Relaxed point defects in SnGe2O6 (C2/c)

Each is one defect in a periodic cell, named by the atoms that it adds and removes. Nearby atoms may have rearranged, and its site needn't be the most stable one. Unless it was free, the lattice is the bulk crystal's, which may come from another functional.

One O vacancy (Ge16O47Sn8, charge +2), loosely relaxed in r2SCAN:
71
Lattice="-9.9923 0 0.1738 -1.7813 9.0602 5.3143 1.7813 9.0602 -5.3143" pbc="T T T"
O -4.607 8.912 -4.929
O -7.451 8.289 -4.451
Sn 1.334 9.964 -3.977
O -6.792 10.794 -4.016
Ge -1.712 8.288 -3.945
Ge -5.78 8.204 -3.842
O -0.182 11.186 -3.651
O -0.024 8.463 -3.327
O -2.804 8.946 -2.745
O -0.468 4.847 -2.484
O -5.543 8.61 -2.181
O -3.239 14.271 -1.881
O -3.262 5.226 -1.846
O -8.176 9.669 -1.789
O -2.861 11.618 -1.679
Ge -7.666 5.305 -1.282
O -8.05 6.978 -1.293
Sn 0.404 8.21 -1.287
Ge -2.535 9.944 -1.341
Sn -4.506 12.661 -1.317
Ge -1.541 14.383 -1.274
Sn -4.596 3.685 -1.184
Ge -1.559 5.426 -1.227
Ge -6.472 9.75 -1.177
O -6.022 11.421 -1.139
O -1.223 7.11 -0.977
O -1.223 16.07 -0.983
O -0.861 9.794 -0.693
O -6.356 2.45 -0.589
O -5.967 5.147 -0.621
O -5.795 14.203 -0.612
Ge -7.462 14.821 -0.554
O -8.574 4.265 -0.17
O -8.502 13.456 -0.232
O -3.668 9.458 -0.087
O -1.318 4.436 0.182
O -1.29 13.411 0.158
O -6.333 9.02 0.402
Ge -7.644 3.066 0.697
O -4.111 3.973 0.795
O -4.045 12.901 0.766
O -3.911 6.706 0.948
O -9.146 8.454 0.934
O -3.875 15.672 1.117
O -7.119 15.51 1.18
Ge -3.54 8.374 1.279
Ge -2.407 3.786 1.39
Sn -5.456 5.567 1.42
Sn -0.488 9.989 1.352
O -8.826 11.073 1.359
Ge -8.458 12.754 1.387
Ge -2.352 12.852 1.433
Sn -5.313 14.381 1.44
Ge -7.454 8.322 1.543
O -7.069 6.646 1.803
O -1.981 11.201 1.798
O -6.681 3.887 1.937
O -1.84 8.465 1.919
O -6.792 12.945 2.096
O -9.532 13.642 2.447
O -4.579 8.916 2.58
O -2.2 4.783 2.808
O -7.26 9.31 3.007
O -10.086 9.714 3.601
O -9.813 7.03 3.76
O -4.855 11.554 3.789
Sn -1.472 8.171 3.933
Ge -4.417 9.882 4.021
Ge -8.411 9.777 4.208
O -2.708 9.752 4.624
O -5.494 9.241 5.237

One O vacancy (Ge16O47Sn8), loosely relaxed in r2SCAN:
71
Lattice="-9.9923 0 0.1738 -1.7813 9.0602 5.3143 1.7813 9.0602 -5.3143" pbc="T T T"
O -7.267 8.512 -4.475
Ge -1.655 8.219 -4.018
Sn 1.315 9.977 -4.007
Ge -5.592 8.3 -3.809
O -0.378 11.01 -3.78
O -5.224 6.642 -3.453
O 0.031 8.374 -3.397
O -2.762 8.945 -2.865
O -5.452 9.403 -2.459
O -0.457 4.57 -2.355
O -0.389 13.52 -2.381
O -3.242 5.144 -1.835
O -8.246 9.683 -1.801
O -3.161 14.197 -1.844
O -7.975 6.962 -1.501
O -2.973 11.509 -1.538
Ge -2.571 9.825 -1.366
Ge -7.505 14.298 -1.433
Sn 0.442 8.121 -1.348
Sn -4.591 3.616 -1.238
Ge -7.62 5.289 -1.166
Ge -1.557 5.302 -1.202
Ge -6.564 9.926 -1.201
Sn -4.538 12.685 -1.207
Ge -1.464 14.328 -1.238
O -1.069 16.013 -1.062
O -1.163 6.989 -1.023
O -6.15 2.454 -0.858
O -6.209 11.608 -0.907
O -0.88 9.685 -0.749
O -5.915 5.161 -0.58
O -5.851 14.257 -0.619
O -3.637 9.076 -0.2
O -8.573 13.806 -0.087
O -8.707 4.791 0.129
O -6.334 8.898 0.195
O -6.316 17.855 0.195
O -1.375 4.456 0.328
O -1.316 13.463 0.277
O -4.18 3.861 0.818
O -4.125 12.926 0.831
O -9.094 8.435 0.855
O -8.876 11.165 1.089
O -3.819 6.535 1.161
O -3.823 15.586 1.166
Ge -3.42 8.225 1.309
Sn -0.436 9.98 1.29
Ge -2.505 3.649 1.407
Ge -8.486 12.838 1.378
Ge -2.435 12.777 1.446
Sn -5.472 14.505 1.424
O -9.085 2.339 1.468
Sn -5.462 5.442 1.451
Ge -7.394 8.308 1.457
O -2.055 11.085 1.618
Ge -8.629 4.01 1.721
O -7.01 6.645 1.784
O -1.734 8.404 1.917
O -6.8 12.965 2.038
O -6.829 3.955 2.112
O -4.507 8.978 2.458
O -9.537 13.383 2.684
O -7.198 9.338 2.854
O -9.973 9.691 3.505
O -9.73 6.927 3.687
O -4.753 11.531 3.829
Ge -4.328 9.847 3.963
Sn -11.266 8.121 4.125
Ge -8.284 9.848 4.128
O -2.633 9.683 4.577
O -5.406 9.037 5.083

One O vacancy (Ge16O47Sn8, charge +1, atomic moments summing to 0.7 μB), loosely relaxed in r2SCAN:
71
Lattice="-9.9923 0 0.1738 -1.7813 9.0602 5.3143 1.7813 9.0602 -5.3143" pbc="T T T"
O -4.549 9.09 -4.878
O -7.308 8.516 -4.393
Ge -1.688 8.313 -3.998
Ge -5.64 8.264 -3.78
O -5.269 6.562 -3.659
Sn -8.658 10.105 -3.71
O 0.003 8.485 -3.356
O -0.339 11.173 -3.428
O -2.753 8.761 -2.673
O -0.428 4.802 -2.558
O -5.466 9.181 -2.297
O -3.195 5.177 -1.901
O -3.24 14.267 -1.91
O -3.001 11.526 -1.724
O -8.239 9.68 -1.617
O -7.946 6.992 -1.489
Ge -7.533 5.306 -1.396
Sn -4.498 3.589 -1.319
Ge -1.507 5.29 -1.26
Sn 0.411 8.125 -1.347
Ge -2.589 9.878 -1.337
Sn -4.569 12.651 -1.261
O -6.071 2.393 -1.179
Ge -1.56 14.428 -1.24
Ge -6.534 9.81 -1.062
Ge -7.626 14.384 -1.11
O -1.109 6.94 -0.897
O -6.142 11.497 -0.859
O -1.167 16.067 -0.827
O -5.878 5.103 -0.676
O -0.914 9.686 -0.672
O -5.891 14.226 -0.647
O -8.635 4.564 -0.191
O -8.656 13.359 -0.167
O -3.656 0.347 -0.036
O -3.676 9.401 -0.034
O -1.324 4.233 0.126
O -1.36 13.289 0.065
O -6.342 8.829 0.398
O -4.067 3.866 0.724
O -4.087 12.971 0.752
O -3.925 6.679 0.895
O -9.203 8.286 0.913
O -3.854 15.712 0.956
Ge -3.504 8.314 1.326
O -8.748 10.91 1.302
Ge -2.395 3.759 1.433
Sn -5.308 5.381 1.351
Sn -0.488 9.922 1.359
Ge -8.382 12.615 1.399
Ge -2.401 12.791 1.386
Sn -5.394 14.532 1.383
Ge -8.222 4.828 1.465
O -7.192 6.4 1.549
Ge -7.533 8.202 1.504
O -2.009 11.136 1.738
O -6.765 3.929 1.986
O -1.823 8.4 1.996
O -6.717 12.945 1.973
O -9.519 13.426 2.471
O -9.522 4.61 2.57
O -4.566 8.777 2.64
O -2.288 4.945 2.722
O -7.293 8.748 3.128
O -9.999 9.652 3.561
O -4.7 11.528 3.591
Ge -4.339 9.875 3.987
O -9.798 7.001 4.056
Sn -1.399 8.185 4.064
Ge -8.297 9.775 4.158
O -2.672 9.745 4.634

One interstitial Sn atom (Ge16O48Sn9, charge +2), loosely relaxed in r2SCAN:
73
Lattice="-9.9923 0 0.1738 -1.7813 9.0602 5.3143 1.7813 9.0602 -5.3143" pbc="T T T"
O -4.552 9.333 -4.861
O -7.281 8.459 -4.414
Ge -1.706 8.381 -4.015
O -7.019 11.072 -3.865
Ge -5.563 8.412 -3.776
Sn -8.645 9.976 -3.788
O -5.209 6.704 -3.682
O -0.257 11.071 -3.674
O 0.009 8.4 -3.374
O -2.773 8.948 -2.757
O -0.398 4.783 -2.591
O -0.407 13.613 -2.475
O -5.452 9.121 -2.187
O -3.149 5.197 -1.92
O -3.245 14.265 -1.935
O -8.232 9.625 -1.746
O -8.1 6.835 -1.516
O -2.95 11.577 -1.455
Sn -4.394 3.589 -1.353
Ge -1.553 14.349 -1.403
Ge -1.473 5.327 -1.284
Sn 0.41 8.176 -1.272
Ge -2.593 9.88 -1.292
Sn -4.58 12.696 -1.257
Ge -7.545 14.431 -1.221
Ge -7.475 5.236 -1.103
Ge -6.571 9.92 -1.099
O -1.149 7.003 -0.979
O -6.24 11.63 -0.993
O -0.993 15.969 -1.003
O -5.753 5.107 -0.69
O -0.889 9.73 -0.699
O -5.842 14.289 -0.664
O -8.577 4.287 -0.163
O -3.636 0.335 -0.117
O -3.659 9.188 -0.088
O -8.612 13.746 0.02
O -1.282 4.295 0.115
O -1.405 13.531 0.177
O -6.388 9.183 0.476
O -4.066 3.805 0.715
O -4.135 12.993 0.758
O -9.118 8.384 0.902
O -3.816 15.756 0.998
O -3.734 6.496 1.125
O -8.777 11.064 1.114
Ge -2.381 3.684 1.335
Sn -5.37 5.38 1.336
O -7.028 6.491 1.251
Ge -3.414 8.201 1.322
Ge -8.294 12.693 1.422
Ge -2.487 12.744 1.368
Sn -5.394 14.613 1.364
Ge -8.433 3.705 1.484
Ge -7.418 8.185 1.479
Sn -10.407 9.987 1.49
Sn -10.323 15.307 1.484
O -2.022 11.11 1.652
O -1.724 8.423 1.927
O -6.628 12.998 1.946
O -6.72 3.866 2.013
O -9.499 4.631 2.517
O -4.483 8.737 2.61
O -9.372 13.531 2.578
O -7.271 8.681 3.145
O -9.942 9.748 3.511
O -4.581 11.531 3.562
Ge -4.285 9.858 3.935
O -7.775 11.483 3.909
O -9.685 7.067 3.974
Sn -11.268 8.226 4.107
Ge -8.224 9.81 4.093
O -2.616 9.682 4.613

One interstitial Sn atom (Ge16O48Sn9, charge +4), loosely relaxed in r2SCAN:
73
Lattice="-9.9923 0 0.1738 -1.7813 9.0602 5.3143 1.7813 9.0602 -5.3143" pbc="T T T"
O -4.601 8.918 -5.023
O -7.436 8.194 -4.312
Ge -1.82 8.385 -4.026
Sn 1.337 10.001 -4.001
Ge -5.643 8.303 -3.763
O -0.257 11.096 -3.64
O -5.293 6.624 -3.509
O -0.013 8.206 -3.448
O -2.754 9.043 -2.719
O -0.46 5.018 -2.629
O -0.444 13.727 -2.495
O -5.476 9.325 -2.369
O -3.197 5.18 -1.921
O -3.259 14.302 -1.877
O -8.308 6.839 -1.753
O -8.261 9.643 -1.8
O -2.913 11.701 -1.371
Ge -7.595 14.374 -1.365
Sn -4.478 3.592 -1.31
Ge -2.607 9.981 -1.257
Sn -4.646 12.7 -1.253
Ge -1.586 14.263 -1.318
Ge -7.508 5.29 -1.215
Ge -1.565 5.44 -1.231
Sn 0.355 8.287 -1.207
Ge -6.568 9.873 -1.113
O -6.164 2.551 -1.029
O -1.215 7.112 -0.928
O -6.232 11.557 -0.842
O -5.832 5.228 -0.689
O -5.929 14.261 -0.672
O -0.913 9.826 -0.636
O -0.923 15.826 -0.628
O -8.631 4.492 -0.175
O -3.688 0.391 -0.079
O -8.696 13.78 -0.108
O -3.705 9.344 -0.043
O -1.323 4.321 0.091
O -6.425 8.754 0.215
O -1.443 13.637 0.366
O -4.1 3.867 0.736
O -4.195 13.013 0.789
O -9.14 8.448 0.938
O -3.805 6.549 1.029
O -3.914 15.762 1.006
O -8.782 1.946 1.116
Ge -2.407 3.71 1.337
Ge -3.49 8.241 1.295
O -8.89 11.154 1.257
Ge -8.383 12.794 1.303
Ge -8.411 3.639 1.358
Sn -5.428 5.444 1.371
Sn -0.485 10.009 1.411
Sn -5.487 14.587 1.373
Sn -0.728 15.4 1.429
Ge -7.442 8.219 1.55
Ge -2.593 12.764 1.482
O -7.111 6.503 1.61
O -2.063 11.175 1.829
O -6.738 3.846 2
O -1.811 8.44 1.968
O -6.762 12.992 1.992
O -9.471 13.827 2.371
O -9.538 4.294 2.535
O -4.518 8.649 2.668
O -7.207 9.201 2.969
O -10.005 9.723 3.587
O -4.668 11.523 3.558
O -9.77 6.992 3.718
Ge -4.358 9.85 3.929
Sn -11.299 8.163 4.125
Ge -8.293 9.902 4.162
O -2.687 9.586 4.636

One interstitial Sn atom (Ge16O48Sn9, charge +3, atomic moments summing to 0.9 μB), loosely relaxed in r2SCAN:
73
Lattice="-9.9923 0 0.1738 -1.7813 9.0602 5.3143 1.7813 9.0602 -5.3143" pbc="T T T"
O -4.585 9.282 -4.866
O -7.33 8.305 -4.356
Ge -1.716 8.373 -4.033
O -6.997 11.035 -3.964
Ge -5.569 8.37 -3.755
Sn -8.636 9.967 -3.791
O -0.258 11.043 -3.654
O -5.204 6.674 -3.646
O 0.039 8.301 -3.42
O -2.74 8.955 -2.749
O -0.401 4.849 -2.585
O -0.418 13.601 -2.459
O -5.459 9.118 -2.188
O -3.142 5.181 -1.92
O -3.235 14.291 -1.925
O -8.236 9.625 -1.757
O -8.173 6.833 -1.659
Sn -4.393 3.573 -1.363
O -2.93 11.614 -1.442
Ge -1.552 14.322 -1.373
Sn 0.381 8.204 -1.267
Ge -2.594 9.907 -1.292
Sn -4.587 12.704 -1.262
Ge -7.548 14.427 -1.259
Ge -1.482 5.337 -1.247
Ge -7.464 5.287 -1.098
Ge -6.571 9.922 -1.097
O -6.245 11.631 -1.023
O -1.151 7.01 -0.925
O -0.876 15.885 -0.815
O -5.744 5.117 -0.713
O -0.893 9.754 -0.693
O -5.854 14.282 -0.671
O -8.573 4.33 -0.178
O -3.631 0.352 -0.114
O -3.661 9.222 -0.081
O -8.637 13.843 0.027
O -1.283 4.265 0.122
O -1.403 13.613 0.273
O -6.38 9.197 0.481
O -4.064 3.801 0.711
O -4.132 12.993 0.761
O -9.108 8.411 0.89
O -3.826 15.753 0.975
O -7.029 6.505 1.149
O -3.722 6.495 1.135
O -8.811 11.12 1.112
Ge -2.385 3.658 1.346
Sn -5.363 5.383 1.323
Ge -3.41 8.204 1.307
Ge -8.308 12.744 1.392
Ge -2.506 12.75 1.422
Sn -5.393 14.6 1.364
Ge -8.426 3.677 1.451
Ge -7.414 8.194 1.475
Sn -10.407 10.001 1.5
Sn -10.383 15.336 1.497
O -2.018 11.124 1.689
O -1.723 8.422 1.93
O -6.642 12.988 1.938
O -6.723 3.885 2.006
O -9.515 4.533 2.527
O -9.376 13.668 2.521
O -4.442 8.678 2.652
O -7.256 8.683 3.141
O -9.936 9.748 3.516
O -4.569 11.522 3.547
O -9.672 7.063 3.886
Ge -4.274 9.853 3.933
O -7.789 11.484 3.939
Sn -11.244 8.22 4.096
Ge -8.217 9.803 4.099
O -2.604 9.646 4.626

One interstitial Sn atom (Ge16O48Sn9), loosely relaxed in r2SCAN:
73
Lattice="-9.9923 0 0.1738 -1.7813 9.0602 5.3143 1.7813 9.0602 -5.3143" pbc="T T T"
O -4.617 8.871 -4.9
O -7.426 8.441 -4.517
Sn 1.008 10.048 -4.22
Ge -1.77 8.34 -3.974
O -0.649 11.138 -3.883
Ge -5.808 8.178 -3.8
O -5.321 6.544 -3.443
O -0.068 8.491 -3.375
O -2.802 9.209 -2.864
O -7.72 12.926 -2.47
O -5.786 9.241 -2.377
Sn -7.136 10.894 -2.441
O -0.453 13.674 -2.381
O -0.448 4.469 -2.325
O -7.893 7.074 -1.869
O -3.216 14.404 -1.905
O -3.19 5.178 -1.837
O -2.811 11.72 -1.482
Ge -7.509 5.434 -1.427
Ge -2.435 10.02 -1.357
Sn -4.544 3.605 -1.277
Sn -4.465 12.827 -1.259
Ge -7.549 14.375 -1.323
Ge -1.541 14.502 -1.269
Ge -1.491 5.358 -1.237
O -1.071 7.047 -1.161
Sn -9.418 8.182 -1.178
O -5.981 2.292 -1.028
O -7.946 9.642 -0.98
O -5.841 11.363 -0.972
O -0.757 9.764 -0.767
O -5.876 5.127 -0.731
O -5.895 14.217 -0.561
Ge -6.065 9.331 -0.368
O -3.545 9.179 -0.259
O -8.671 5.141 -0.133
O -8.606 13.655 -0.073
O -1.305 4.536 0.319
O -1.365 13.841 0.332
O -4.145 3.991 0.733
O -4.071 13.021 0.787
O -9.249 8.262 0.934
O -8.448 2.487 0.96
O -3.676 6.603 1.036
O -6.572 7.099 0.98
O -3.914 15.711 1.207
Ge -8.406 4.229 1.348
Sn -5.349 5.556 1.303
Ge -3.372 8.297 1.259
O -8.699 11.05 1.271
Ge -2.496 3.811 1.397
O -1.946 11.184 1.388
Ge -8.4 12.756 1.396
Ge -2.379 12.869 1.386
Sn -10.348 10.003 1.47
Sn -5.466 14.521 1.453
Ge -7.979 7.536 1.936
O -1.728 8.51 1.906
O -6.689 4.142 2.014
O -6.714 12.926 2.01
O -8.547 5.908 2.342
O -4.582 9.064 2.284
O -9.529 13.323 2.615
O -7.388 8.724 3.068
O -9.989 9.713 3.53
O -4.736 11.54 3.717
Ge -4.445 9.835 3.841
Sn -1.355 8.217 3.946
O -9.828 6.995 4.101
O -3.014 7.151 4.051
Ge -8.309 9.722 4.209
O -2.731 9.777 4.417
O -5.442 9.05 5.047

One interstitial Ge atom (Ge17O48Sn8, charge +2), loosely relaxed in r2SCAN:
73
Lattice="-9.9923 0 0.1738 -1.7813 9.0602 5.3143 1.7813 9.0602 -5.3143" pbc="T T T"
O -4.551 9.343 -4.894
O -7.276 8.445 -4.425
Ge -1.69 8.382 -4.038
O -7.012 11.066 -3.888
Ge -5.562 8.422 -3.803
Sn -8.633 9.956 -3.8
O -5.207 6.715 -3.693
O -0.239 11.072 -3.687
O 0.02 8.39 -3.407
O -2.761 8.975 -2.791
O -0.396 4.782 -2.529
O -0.448 13.597 -2.415
O -5.44 9.141 -2.218
O -3.161 5.215 -1.9
O -3.253 14.276 -1.903
O -8.232 9.634 -1.758
O -8.112 6.85 -1.606
O -2.947 11.588 -1.446
Sn -4.389 3.588 -1.338
Ge -1.489 5.343 -1.252
Sn 0.396 8.173 -1.334
Ge -2.593 9.885 -1.311
Ge -1.566 14.391 -1.349
Sn -4.585 12.691 -1.231
Ge -7.566 14.413 -1.188
Ge -6.567 9.905 -1.116
Ge -7.485 5.306 -1.048
O -1.165 7.023 -0.975
O -6.231 11.609 -0.962
O -0.988 15.992 -0.947
O -5.761 5.068 -0.677
O -0.89 9.734 -0.723
O -5.86 14.269 -0.642
O -8.578 4.304 -0.148
O -3.656 9.179 -0.111
O -8.628 13.782 0.1
O -1.294 4.36 0.179
O -1.378 13.63 0.268
O -6.388 9.13 0.444
O -4.067 3.8 0.737
O -4.115 13.009 0.779
O -9.135 8.373 0.852
O -3.828 15.764 0.979
O -7.061 6.452 1.131
O -8.806 11.075 1.098
O -3.77 6.512 1.161
Ge -3.431 8.217 1.32
Ge -2.382 3.687 1.377
Sn -5.377 5.358 1.355
Ge -7.447 8.149 1.43
Ge -2.472 12.775 1.413
Sn -5.392 14.624 1.379
Ge -8.447 3.7 1.496
Sn -10.422 9.967 1.468
Ge -8.292 12.674 1.48
Ge -10.159 15.137 1.464
O -2.008 11.131 1.638
O -1.74 8.421 1.93
O -6.737 3.876 2.041
O -6.622 13.004 1.961
O -9.529 4.558 2.576
O -4.49 8.804 2.591
O -9.372 13.607 2.586
O -7.298 8.594 3.111
O -9.933 9.723 3.481
O -4.543 11.574 3.602
O -7.74 11.437 3.796
Ge -4.26 9.888 3.938
O -9.698 7.043 3.956
Ge -8.212 9.773 4.048
Sn -11.268 8.216 4.117
O -2.592 9.704 4.599
O -5.41 9.398 5.174

One interstitial Ge atom (Ge17O48Sn8, charge +4), loosely relaxed in r2SCAN:
73
Lattice="-9.9923 0 0.1738 -1.7813 9.0602 5.3143 1.7813 9.0602 -5.3143" pbc="T T T"
O -4.652 9.569 -4.888
O -7.267 8.224 -4.309
Ge -1.733 8.317 -3.98
Sn 1.234 10.028 -3.89
O -5.308 6.752 -3.806
Ge -5.511 8.577 -3.743
O -0.273 11.213 -3.507
O -0.044 8.446 -3.338
O -2.903 8.722 -2.72
O -0.389 4.792 -2.612
O -5.455 9.167 -2.121
O -3.139 5.213 -1.962
O -3.118 14.242 -1.861
O -8.28 9.733 -1.726
O -3.01 11.469 -1.716
O -7.939 7.117 -1.417
Sn -4.406 3.676 -1.305
Ge -1.45 5.314 -1.308
Sn 0.385 8.178 -1.299
Ge -2.693 9.804 -1.342
Sn -4.515 12.661 -1.3
Ge -7.455 14.194 -1.35
Ge -7.481 5.476 -1.164
Ge -1.454 14.185 -1.161
Ge -6.627 9.993 -1.069
O -6.277 11.711 -1.087
O -8.133 15.847 -0.967
O -1.121 6.967 -0.929
O -5.798 5.141 -0.683
O -0.992 9.675 -0.72
O -5.789 14.296 -0.745
O -0.577 15.622 -0.363
O -8.502 4.31 -0.341
O -3.693 0.386 0.008
O -1.321 4.212 0.05
O -3.688 9.397 0.054
O -1.293 13.049 0.147
O -8.438 13.631 0.081
O -6.435 9.314 0.533
O -4.075 3.867 0.738
O -4.087 12.948 0.722
Ge -8.889 15.322 0.801
O -3.852 6.572 0.905
O -9.171 8.416 0.905
O -3.87 15.737 0.883
O -8.966 11.093 1.134
O -8.834 1.95 1.273
Ge -8.395 3.651 1.299
O -7.048 6.551 1.341
Ge -3.517 8.215 1.32
Sn -0.561 9.923 1.283
Sn -5.362 14.54 1.318
Ge -2.38 3.802 1.386
Sn -5.387 5.429 1.384
Ge -2.456 12.672 1.437
Ge -7.466 8.247 1.476
Ge -8.314 12.568 1.695
O -2.084 11.035 1.897
O -6.739 3.907 1.974
O -1.8 8.287 1.956
O -6.625 13.025 1.969
O -9.216 14.106 2.306
O -9.51 4.573 2.354
O -2.179 4.879 2.777
O -4.415 8.531 2.81
O -7.334 8.784 3.154
O -10.033 9.63 3.506
O -4.737 11.458 3.531
O -7.951 11.64 3.627
Sn -1.41 8.213 3.936
Ge -4.395 9.826 3.997
Ge -8.336 9.925 4.021
O -2.71 9.585 4.721

One interstitial Ge atom (Ge17O48Sn8), loosely relaxed in r2SCAN:
73
Lattice="-9.9923 0 0.1738 -1.7813 9.0602 5.3143 1.7813 9.0602 -5.3143" pbc="T T T"
O -7.346 8.577 -4.418
Ge -1.543 8.343 -3.955
Sn -8.533 10.29 -3.976
Ge -5.684 8.265 -3.761
O -5.241 6.605 -3.411
O 0.135 8.683 -3.338
O -2.689 9.156 -2.897
O -7.685 13.131 -2.722
O -0.407 4.473 -2.422
O -5.624 9.373 -2.434
O -0.482 13.635 -2.424
O -3.159 5.175 -1.899
O -3.287 14.259 -1.95
O -7.745 7.274 -1.699
Ge -7.847 11.391 -1.644
Ge -7.399 5.581 -1.49
Ge -1.448 5.408 -1.363
O -3.01 11.564 -1.443
Ge -7.525 14.432 -1.429
Sn -4.528 3.582 -1.316
O -1.015 7.095 -1.341
Ge -2.499 9.902 -1.332
Sn -4.591 12.752 -1.303
Ge -1.596 14.433 -1.312
Sn -9.403 8.284 -1.158
O -6.095 11.429 -1.05
O -6.073 2.388 -0.88
O -5.811 5.154 -0.777
O -8.025 9.787 -0.773
O -0.812 9.799 -0.703
O -8.678 15.468 -0.672
Ge -6.006 9.368 -0.619
O -5.948 14.197 -0.551
O -8.335 12.823 -0.43
O -3.523 8.951 -0.252
O -8.529 5.162 -0.166
O -1.347 13.532 0.173
O -6.375 17.752 0.23
O -1.282 4.747 0.259
O -8.844 2.373 0.487
O -4.129 3.933 0.703
O -4.117 13.014 0.741
O -9.248 8.295 0.929
O -6.49 7.119 1.016
Ge -8.436 3.943 1.093
O -3.704 6.502 1.184
O -3.77 15.709 1.204
O -2.092 2.191 1.253
Ge -2.43 3.889 1.284
Sn -5.408 5.48 1.282
Ge -2.433 12.769 1.334
Ge -3.422 8.208 1.35
Sn -0.483 9.888 1.383
Ge -8.411 12.702 1.373
Sn -5.413 14.584 1.422
O -2.084 11.067 1.5
O -8.926 11.091 1.695
O -6.82 4.062 1.913
Ge -7.846 7.757 1.918
O -1.759 8.348 2.001
O -6.734 12.932 1.98
O -9.417 13.82 2.285
O -4.526 9.105 2.36
O -8.567 6.35 2.609
O -7.264 9.069 2.926
O -9.957 9.426 3.553
O -4.709 11.542 3.706
Ge -4.338 9.855 3.938
Sn -1.429 8.099 4.086
O -3.164 7.095 4.171
Ge -8.289 9.787 4.177
O -2.643 9.739 4.522
O -5.389 9.08 5.101

One interstitial Ge atom (Ge17O48Sn8, charge +1, atomic moments summing to 0.8 μB), loosely relaxed in r2SCAN:
73
Lattice="-9.9923 0 0.1738 -1.7813 9.0602 5.3143 1.7813 9.0602 -5.3143" pbc="T T T"
O -4.58 8.897 -5.004
O -7.35 8.456 -4.477
Sn 1.318 10.101 -4.162
Ge -1.636 8.309 -4.019
Ge -5.69 8.238 -3.808
O -5.257 6.577 -3.547
O 0.05 8.523 -3.408
O -2.762 9.059 -2.871
O -5.717 9.232 -2.363
O -0.447 4.499 -2.28
O -0.54 13.223 -2.307
O -8.63 11.026 -2.206
O -3.264 5.178 -1.829
O -7.962 6.881 -1.828
O -3.205 14.185 -1.845
Ge -2.514 9.87 -1.353
O -2.918 11.54 -1.437
Ge -7.587 5.264 -1.322
Ge -1.492 14.275 -1.278
Ge -7.487 14.485 -1.293
Sn -4.605 3.633 -1.244
Ge -1.574 5.303 -1.202
Sn -9.51 7.996 -1.194
Sn -4.52 12.689 -1.191
O -1.192 7 -1.102
O -6.169 2.484 -0.847
Ge -8.024 10.311 -0.751
O -0.916 9.624 -0.655
O -5.92 5.191 -0.628
Ge -5.583 9.456 -0.627
O -5.791 11.24 -0.552
O -5.88 14.159 -0.558
O -3.773 9.073 -0.236
O -8.651 13.927 -0.07
O -8.604 4.931 0.063
O -1.416 4.591 0.382
O -6.167 8.172 0.434
O -1.309 13.678 0.358
O -8.887 2.172 0.787
O -4.212 3.892 0.789
O -8.895 11.219 0.776
O -4.064 13.005 0.844
O -2.256 1.954 0.977
O -9.101 8.337 1.021
O -3.874 6.518 1.161
O -3.814 15.672 1.236
Ge -8.46 12.899 1.321
Ge -2.526 3.638 1.356
Ge -8.468 3.752 1.367
Sn -5.521 5.405 1.445
Ge -3.487 8.181 1.416
Sn -10.432 9.927 1.502
O -1.994 11.127 1.514
Ge -2.384 12.826 1.456
Sn -5.408 14.523 1.456
Ge -7.454 8.08 1.699
O -1.777 8.399 1.88
O -6.801 12.957 2.002
O -6.792 3.784 2.078
O -7.105 6.438 2.155
O -4.529 9.16 2.392
O -9.483 4.409 2.637
O -9.542 13.158 2.668
O -7.268 9.383 2.861
O -10.002 9.748 3.504
O -4.805 11.575 3.671
O -9.621 7.111 3.793
O -2.851 6.903 3.961
Ge -4.372 9.923 3.99
Sn -11.306 8.14 4.117
Ge -8.328 9.877 4.192
O -2.658 9.646 4.469
O -5.438 8.954 4.997

One interstitial Ge atom (Ge17O48Sn8, charge +3, atomic moments summing to 0.8 μB), loosely relaxed in r2SCAN:
73
Lattice="-9.9923 0 0.1738 -1.7813 9.0602 5.3143 1.7813 9.0602 -5.3143" pbc="T T T"
O -4.583 9.459 -4.953
O -7.256 8.448 -4.427
Ge -1.69 8.414 -4.052
Ge -5.532 8.503 -3.819
Sn -8.628 9.963 -3.815
O -5.156 6.802 -3.68
O -0.258 11.048 -3.687
O 0.018 8.405 -3.445
O -2.793 8.999 -2.824
O -0.392 4.72 -2.441
O -0.481 13.563 -2.37
O -5.42 9.275 -2.258
O -3.146 5.225 -1.871
O -3.259 14.312 -1.866
O -8.232 9.658 -1.78
O -8.1 6.879 -1.743
Sn 0.397 8.171 -1.403
O -2.963 11.608 -1.436
Sn -4.355 3.602 -1.329
Ge -2.621 9.892 -1.333
Ge -1.593 14.32 -1.288
Ge -1.48 5.348 -1.198
Sn -4.609 12.702 -1.202
Ge -6.58 9.95 -1.128
Ge -7.582 14.404 -1.129
Ge -7.494 5.41 -1.003
O -1.154 7.031 -0.967
O -6.27 11.655 -0.94
O -0.915 9.723 -0.764
O -5.786 5.012 -0.676
O -0.747 15.784 -0.693
O -5.877 14.282 -0.596
O -8.63 4.462 -0.093
O -3.661 9.175 -0.112
O -1.316 4.362 0.236
O -8.622 13.821 0.268
O -6.382 9.187 0.437
O -1.327 13.619 0.376
O -4.091 3.761 0.747
O -9.134 8.363 0.793
O -4.083 13.052 0.791
O -7.029 6.494 1.002
O -8.877 11.088 1.009
O -3.795 15.785 0.97
O -3.763 6.468 1.116
Sn -0.462 9.919 1.239
Ge -9.942 14.863 1.23
O -8.824 2.058 1.338
Ge -3.426 8.175 1.29
Ge -2.407 3.661 1.408
Sn -5.381 5.346 1.354
Ge -7.45 8.177 1.376
Sn -5.367 14.677 1.407
Ge -8.496 3.751 1.509
Ge -2.495 12.738 1.51
O -2.036 11.084 1.631
Ge -8.243 12.522 1.701
O -1.745 8.359 1.939
O -6.586 13.051 1.975
O -6.783 3.949 2.078
O -4.459 8.667 2.632
O -9.394 13.604 2.611
O -9.584 4.493 2.675
O -7.306 8.605 3.063
O -9.947 9.728 3.429
O -4.557 11.537 3.542
O -7.754 11.464 3.565
Ge -4.282 9.853 3.907
O -9.696 7.031 3.972
Ge -8.231 9.789 3.974
Sn -11.245 8.23 4.124
O -2.623 9.64 4.591
O -5.447 9.415 5.148
